Relaxed surfaces of KGaSe2 (C2/c)

Miller indices refer to the conventional cell with roughly a = 10.9 Å, b = 10.9 Å, c = 15.3 Å, beta = 100.2°. A slab's termination, or an adsorbate's site, needn't be the most stable one. Unless it was free, the lattice is the bulk crystal's, which may come from another functional.

A (001) slab (8 Ga, 8 K and 16 Se atoms), relaxed in r2SCAN+rVV10:
32
Lattice="7.6925 0 0 0.0004 7.6925 0 0 0 28.7245" pbc="T T F"
Se 6.583 1.921 7.726
Se 6.625 5.767 7.767
K 2.969 5.769 8.567
K 3.006 1.922 8.681
Ga 6.689 0.022 9.192
Ga 6.689 3.821 9.192
Se 1.018 3.908 10.519
Se 1.018 7.628 10.52
Se 4.75 3.928 10.639
Se 4.75 7.609 10.639
Ga 0.945 1.922 11.867
Ga 4.828 1.922 11.943
K 6.749 5.768 12.624
K 2.87 5.767 12.73
Se 2.86 1.924 13.355
Se 6.76 1.922 13.38
Se 0.933 5.771 15.345
Se 4.832 5.769 15.37
K 4.823 1.925 15.994
K 0.944 1.925 16.101
Ga 2.865 5.77 16.782
Ga 6.748 5.77 16.857
Se 2.942 0.084 18.085
Se 2.943 3.765 18.086
Se 6.675 0.064 18.204
Se 6.675 3.784 18.205
Ga 1.004 3.872 19.533
Ga 1.004 7.671 19.532
K 4.687 5.77 20.044
K 4.724 1.924 20.157
Se 1.068 1.925 20.957
Se 1.11 5.772 20.999

A (110) slab (16 Ga, 16 K and 32 Se atoms), relaxed in r2SCAN+rVV10:
64
Lattice="7.6925 0 0 -1.9197 15.2383 0 0 0 32.0741" pbc="T T F"
Se 3.736 4.849 7.827
Se 0.098 4.913 7.809
Ga 5.78 3.864 8.271
Se 5.867 1.82 9.423
K 1.864 2.424 9.404
Ga 0.001 5.888 10.002
Ga 3.846 5.87 10.002
Se 1.926 7.303 10.342
Se 5.767 7.311 10.351
K 3.489 14.282 10.997
Se 0.096 14.731 10.985
K -0.018 9.803 11.105
K 3.845 9.642 11.25
Ga 5.793 2.991 11.567
Se 3.766 4.247 11.775
Se 0.095 4.294 11.793
Se 5.687 11.903 12.624
Se 1.962 11.839 12.652
Ga -0.004 13.301 12.799
K 1.889 1.861 13.246
Se 5.838 1.316 13.293
K 5.772 6.104 13.868
K 1.926 6.181 13.898
Se -0.023 8.837 14.342
Se 3.846 8.853 14.437
Ga 1.892 10.315 14.512
Ga 5.777 10.352 14.475
K 3.822 13.663 14.885
Se 0.027 14.393 14.969
Ga 5.779 2.514 15.4
Se 3.784 3.847 15.436
Se 0.085 3.835 15.463
Se 1.989 11.392 16.638
Se 5.688 11.403 16.611
Ga -0.006 12.724 16.675
Se 5.746 0.846 17.105
K 1.951 1.575 17.189
Ga -0.004 4.887 17.599
Ga 3.881 4.923 17.562
Se 1.926 6.385 17.637
Se 5.795 6.401 17.732
K 0.001 9.135 18.206
K 3.846 9.058 18.176
K 3.884 13.377 18.828
Se -0.065 13.922 18.781
Ga 5.776 1.938 19.275
Se 3.81 3.399 19.422
Se 0.086 3.335 19.45
Se 5.677 10.944 20.281
Se 2.007 10.991 20.3
Ga -0.02 12.248 20.507
K 1.928 5.596 20.824
K 5.791 5.435 20.969
Se 5.676 0.508 21.089
K 2.283 0.956 21.077
Se 0.006 7.927 21.723
Se 3.847 7.935 21.732
Ga 1.927 9.368 22.072
Ga 5.772 9.35 22.072
K 3.909 12.814 22.67
Se -0.094 13.419 22.652
Ga -0.008 11.374 23.803
Se 2.037 10.39 24.247
Se 5.675 10.326 24.265

A (111) slab (16 Ga, 16 K and 32 Se atoms), relaxed in r2SCAN+rVV10:
64
Lattice="7.6925 0 0 -1.9201 17.9141 0 0 0 27.4971" pbc="T T F"
Ga 5.765 10.847 8.344
Se 3.744 12.002 8.379
Se 0.068 12.051 8.39
Se 5.85 8.563 8.527
K 1.896 14.792 8.605
K 5.412 5.184 8.659
K 5.719 14.69 8.679
K 1.863 8.973 8.826
Se 2.07 5.839 9.061
Se 3.819 2.45 9.17
Se -0.128 2.601 9.24
Se -0.07 16.946 9.691
Se 3.817 16.982 9.701
Ga 1.902 3.683 9.966
Ga 3.772 0.401 10.288
Ga -0.033 0.485 10.257
Ga -0.011 12.042 10.875
Ga 3.84 12.013 10.869
Ga 5.794 8.714 10.996
Se 1.923 13.279 11.617
Se 0.097 9.849 11.734
Se 3.764 9.804 11.699
Se 5.751 13.259 11.677
Se 5.875 6.492 11.762
K 5.626 3.216 11.979
K 1.892 6.927 12.085
Se 1.98 3.837 12.445
Se 3.876 0.434 12.705
Se 7.571 0.491 12.674
K 3.832 15.701 12.965
K -0.036 15.755 13.001
Ga 1.885 1.638 13.284
Ga 5.807 6.617 14.213
K 5.808 10.414 14.496
K 1.94 10.468 14.532
Se 0.12 7.765 14.823
Se 3.815 7.821 14.792
Se 5.712 4.418 15.052
K 5.8 1.328 15.412
K 2.066 5.039 15.518
Se 1.817 1.763 15.735
Se 0.021 12.911 15.82
Se 5.675 16.321 15.763
Se 2.007 16.365 15.798
Se 3.849 12.891 15.881
Ga -0.022 17.455 16.501
Ga 5.783 14.128 16.622
Ga 1.932 14.156 16.628
Ga 0.032 7.77 17.24
Ga 3.919 7.855 17.209
Ga 5.79 4.572 17.531
Se 1.954 9.188 17.796
Se 5.842 9.223 17.806
Se 0.127 5.654 18.257
Se 3.873 5.806 18.327
Se 5.621 2.416 18.437
K 3.909 17.196 18.671
K 2.28 3.071 18.838
K 0.053 11.479 18.818
K 3.875 11.377 18.892
Se -0.078 17.606 18.971
Se 5.704 14.118 19.107
Se 2.028 14.167 19.118
Ga 0.007 15.323 19.153

A (10-1) slab (24 Ga, 24 K and 48 Se atoms), relaxed in r2SCAN+rVV10:
96
Lattice="10.8786 0 0 0 17.1807 0 0 0 30.0992" pbc="T T F"
Se 9.017 6.78 7.697
Se 7.301 15.37 7.697
Ga 7.957 8.499 8.793
Ga 8.361 17.089 8.793
Se 7.549 2.069 8.991
Se 8.769 10.659 8.991
K 6.721 5.061 9.185
K 9.597 13.651 9.185
K 2.571 1.919 9.304
K 2.868 10.51 9.304
Se 1.038 4.597 9.412
Se 4.401 13.187 9.412
Ga 10.385 6.292 9.693
Ga 5.932 14.883 9.693
Se 6 8.159 10.076
Se 10.318 16.749 10.076
Se 0.78 8.249 10.295
Se 4.659 16.84 10.295
Ga 6.154 1.408 10.879
Ga 10.164 9.998 10.879
K 3.287 6.294 11.232
K 2.153 14.884 11.232
Se 4.901 3.409 11.419
Se 0.538 12 11.419
K 10.255 2.755 11.537
K 6.063 11.346 11.537
Se 8.874 5.787 11.603
Se 7.444 14.377 11.603
Ga 7.423 7.644 12.051
Ga 8.895 16.234 12.051
Se 2.08 0.939 12.49
Se 3.36 9.53 12.49
Se 7.596 0.943 12.744
Se 8.722 9.534 12.744
Ga 3.441 2.755 13.265
Ga 1.998 11.346 13.265
K 0.652 7.66 13.621
K 4.787 16.25 13.621
Se 5.952 7.013 13.838
Se 10.366 15.603 13.838
Se 2.198 4.713 13.894
Se 3.241 13.303 13.894
K 7.547 4.078 14.047
K 8.771 12.669 14.047
Ga 0.777 0.397 14.427
Ga 4.663 8.988 14.427
Se 4.936 2.167 15.05
Se 10.17 2.167 15.05
Se 0.504 10.757 15.05
Se 6.148 10.757 15.05
Ga 0.777 3.937 15.672
Ga 4.663 12.527 15.672
K 7.547 0.256 16.052
K 8.771 8.846 16.052
Se 3.241 8.211 16.206
Se 2.198 16.802 16.206
Se 10.366 5.911 16.261
Se 5.952 14.502 16.261
K 4.787 5.264 16.479
K 0.652 13.855 16.479
Ga 3.441 1.579 16.834
Ga 1.998 10.169 16.834
Se 7.596 3.391 17.356
Se 8.722 11.981 17.356
Se 2.08 3.395 17.609
Se 3.36 11.985 17.609
Ga 8.895 5.281 18.048
Ga 7.423 13.871 18.048
Se 7.444 7.138 18.496
Se 8.874 15.728 18.496
K 10.255 1.579 18.563
K 6.063 10.169 18.563
Se 4.901 0.925 18.68
Se 0.538 9.515 18.68
K 2.153 6.631 18.867
K 3.287 15.221 18.867
Ga 6.154 2.926 19.22
Ga 10.164 11.516 19.22
Se 4.659 4.675 19.804
Se 0.78 13.265 19.804
Se 10.318 4.766 20.023
Se 6 13.356 20.023
Ga 5.932 6.632 20.407
Ga 10.385 15.222 20.407
Se 4.401 8.328 20.687
Se 1.038 16.918 20.687
K 2.571 2.415 20.795
K 2.868 11.005 20.795
K 9.597 7.864 20.914
K 6.721 16.454 20.914
Se 7.549 2.265 21.109
Se 8.769 10.856 21.109
Ga 8.361 4.426 21.307
Ga 7.957 13.016 21.307
Se 7.301 6.145 22.402
Se 9.017 14.735 22.402
